Relaxed structures from a DFT study of the etch step (*O)Si(CH3)3 + HCl(g) → (*O)SiCl(CH3)2 + CH4(g) (HCl replacing CH3) on α-cristobalite SiO2(101) with 2.4 OSiMe3 and 2.4 OH per nm²

They can include metastable forms and reference structures, such as a clean host or a free molecule. Learned potentials proposed many of the starting structures, and made any amorphous part.

A slab (C11ClH45O64Si36), relaxed in r2SCAN+rVV10 with the first 40 atoms held:
157
Lattice="12.8567 0 0 -2.0524 12.6918 0 0 0 27.5" pbc="T T F"
H 7.08 2.814 6
H 3.353 5.987 6
H -0.375 9.16 6
H 8.755 12.333 6
H 1.73 0.184 6.474
H 10.859 3.357 6.474
H 7.132 6.53 6.474
H 3.405 9.703 6.474
O 5.86 1.102 7.332
O 2.133 4.275 7.332
O 11.262 7.448 7.332
O 7.535 10.621 7.332
Si 6.589 2.542 7.355
Si 2.862 5.715 7.355
Si -0.866 8.888 7.355
Si 8.264 12.061 7.355
Si 2.254 0.295 7.843
O 9.267 0.518 7.773
Si 11.383 3.467 7.843
O 5.539 3.691 7.773
Si 7.656 6.64 7.843
O 1.812 6.864 7.773
Si 3.929 9.813 7.843
O 10.941 10.037 7.773
O 0 2.816 7.898
O 9.129 5.989 7.898
O 5.402 9.162 7.898
O 1.675 12.335 7.898
Si 5.232 0.017 8.345
O 2.383 1.84 8.29
Si 1.505 3.19 8.345
O 11.512 5.013 8.29
Si 10.634 6.363 8.345
O 7.785 8.186 8.29
Si 6.907 9.536 8.345
O 4.058 11.358 8.29
O 7.806 2.577 8.414
O 4.078 5.75 8.414
O 0.351 8.923 8.414
O 9.481 12.096 8.414
Si 9.102 1.722 8.84
Si 5.377 4.891 8.85
Si 1.648 8.068 8.841
Si 10.779 11.237 8.849
O 10.411 2.67 8.866
O 6.682 5.845 8.865
O 2.957 9.015 8.865
O -0.773 12.191 8.866
O 5.281 0.638 9.836
O 1.534 3.802 9.846
O 10.676 6.983 9.836
O 6.935 10.155 9.841
O 8.874 1.141 10.325
O 5.184 4.3 10.339
O 1.419 7.494 10.328
O 10.585 10.643 10.339
O 2.152 11.404 11.244
Si 4.855 0.191 11.325
O 0.484 1.89 11.292
Si 1.123 3.373 11.349
O 9.618 5.056 11.265
Si 10.262 6.537 11.329
O 5.898 8.222 11.272
Si 6.517 9.712 11.336
O 11.087 0.597 11.649
O 3.632 6.954 11.645
Si 9.587 1.172 11.771
O 7.366 3.785 11.759
Si 5.85 4.333 11.813
Si 2.133 7.53 11.774
O -0.093 10.122 11.763
Si -1.604 10.682 11.812
O 3.739 1.206 11.898
O 0.024 4.394 11.949
O 9.144 7.554 11.902
O 5.409 10.721 11.938
O 6.133 0.242 12.308
Si 12.543 0.893 12.288
O 2.407 3.423 12.325
Si 8.858 4.076 12.311
O 11.545 6.606 12.301
Si 5.092 7.238 12.277
O 7.803 9.777 12.309
Si 1.401 10.431 12.302
O 9.654 2.67 12.384
O 5.887 5.84 12.406
O 2.206 9.031 12.385
O -1.562 12.189 12.402
O 8.739 0.227 12.758
O 4.986 3.381 12.784
O 1.289 6.594 12.771
Si 9.025 8.863 12.837
O 10.379 9.74 12.789
Si 3.629 2.506 12.856
Si -0.073 5.728 12.863
Si 5.325 12.055 12.853
O 12.441 1.489 13.791
O 8.876 4.691 13.812
O 4.999 7.864 13.771
O 1.418 11.073 13.793
H 12.045 2.357 13.917
H 4.566 8.716 13.875
H 1.065 11.961 13.91
H 8.503 5.565 13.961
O 8.728 8.367 14.346
O 3.368 1.992 14.358
O -0.293 5.334 14.401
O 5.126 11.644 14.392
H 7.471 1.982 14.634
H -0.036 8.424 14.705
H 5.739 1.701 14.819
H 11.105 8.016 14.818
H 3.666 5.009 15.052
H 9.028 11.365 15.1
C 6.702 1.607 15.317
C -0.802 7.977 15.347
H 0.825 3.538 15.382
H 6.151 9.818 15.454
H 5.112 4.139 15.559
H 10.463 10.467 15.599
Si 3.127 2.718 15.846
C 4.065 4.327 15.807
Si -0.303 6.246 15.806
H 2.119 6.735 15.769
Si 8.466 9.08 15.81
C 9.418 10.666 15.845
Si 5.062 12.549 15.797
H 9.535 0.342 15.974
H 0.835 1.895 16.023
H 6.236 8.146 16.017
C 1.3 2.88 16.108
C 6.658 9.145 16.146
H 6.708 2.268 16.187
H -0.884 8.599 16.242
H 2.846 11.616 16.359
H 10.417 5.237 16.515
C 1.407 6.397 16.525
C 6.716 12.638 16.644
H 4.033 4.846 16.767
H 9.376 11.153 16.819
C 3.821 11.649 16.848
C 11.415 5.325 16.945
H 1.786 5.475 16.962
H 4.155 10.616 16.979
H 7.062 11.687 17.043
H 3.295 0.621 17.15
H 1.091 3.264 17.109
H 11.805 4.317 17.103
H 4.829 1.493 17.214
C 3.748 1.613 17.204
H 6.466 9.472 17.169
H 1.387 7.157 17.312
Cl 9.221 7.823 17.267
H 8.683 0.644 17.483
H 3.696 12.089 17.838
H 11.324 5.81 17.918
H 3.453 2.051 18.161
